Relaxed structures: GaS on HgI2

In the stack, the two sheets are strained by up to about 3% to share a cell.

The stack (Ga34Hg10I20S34), relaxed in r2SCAN+rVV10:
98
Lattice="9.6033 0 0 0.3326 19.6964 0 0 0 25.7778" pbc="T T F"
I 1.936 0.985 6.995
I 5.813 2.955 6.995
I 0.085 4.924 6.995
I 3.958 6.893 6.997
I 7.832 8.863 6.998
I 2.102 10.832 6.997
I 5.975 12.801 6.995
I 9.851 14.771 6.995
I 4.124 16.741 6.995
I 7.998 18.711 6.996
Hg 9.602 0.001 8.797
Hg 3.875 1.971 8.797
Hg 7.749 3.939 8.798
Hg 2.02 5.907 8.799
Hg 5.893 7.878 8.799
Hg 0.166 9.848 8.8
Hg 4.041 11.818 8.799
Hg 7.914 13.786 8.797
Hg 2.187 15.754 8.796
Hg 6.06 17.725 8.797
I 4.804 0.005 10.589
I 8.678 1.972 10.602
I 2.949 3.935 10.602
I 6.827 5.905 10.598
I 1.095 7.878 10.6
I 4.962 9.849 10.599
I 8.837 11.822 10.599
I 3.112 13.789 10.603
I 6.985 15.751 10.596
I 1.258 17.723 10.583
S 7.856 0.551 14.189
S 1.665 1.715 14.178
S 5.072 2.877 14.178
S 8.481 4.035 14.184
S 2.286 5.194 14.188
S 5.692 6.356 14.192
S 9.103 7.51 14.19
S 2.914 8.663 14.185
S 6.326 9.825 14.193
S 9.733 10.983 14.195
S 3.534 12.137 14.186
S 6.943 13.3 14.178
S 0.747 14.466 14.177
S 4.159 15.62 14.183
S 7.57 16.779 14.196
S 1.374 17.94 14.208
S 4.78 19.091 14.208
Ga 0.301 0.178 15.265
Ga 3.71 1.336 15.261
Ga 7.114 2.483 15.257
Ga 0.925 3.643 15.258
Ga 4.334 4.808 15.26
Ga 7.739 5.962 15.261
Ga 1.548 7.117 15.261
Ga 4.957 8.286 15.264
Ga 8.368 9.438 15.265
Ga 2.172 10.588 15.262
Ga 5.582 11.756 15.26
Ga 8.991 12.921 15.258
Ga 2.79 14.071 15.255
Ga 6.204 15.226 15.259
Ga 9.615 16.392 15.265
Ga 3.419 17.544 15.268
Ga 6.83 18.701 15.267
Ga 0.302 0.175 17.698
Ga 3.711 1.333 17.698
Ga 7.114 2.483 17.698
Ga 0.925 3.644 17.697
Ga 4.335 4.809 17.697
Ga 7.74 5.962 17.698
Ga 1.549 7.115 17.698
Ga 4.958 8.284 17.698
Ga 8.367 9.44 17.699
Ga 2.17 10.59 17.699
Ga 5.581 11.756 17.697
Ga 8.991 12.92 17.696
Ga 2.791 14.07 17.698
Ga 6.205 15.227 17.697
Ga 9.615 16.395 17.698
Ga 3.418 17.547 17.7
Ga 6.828 18.701 17.7
S 7.858 0.557 18.77
S 1.665 1.717 18.773
S 5.072 2.878 18.772
S 8.481 4.034 18.769
S 2.289 5.189 18.772
S 5.696 6.352 18.773
S 9.106 7.509 18.77
S 2.912 8.663 18.773
S 6.32 9.827 18.773
S 9.728 10.989 18.77
S 3.534 12.141 18.77
S 6.944 13.3 18.77
S 0.749 14.464 18.772
S 4.159 15.617 18.77
S 7.567 16.774 18.772
S 1.371 17.94 18.772
S 4.782 19.096 18.769
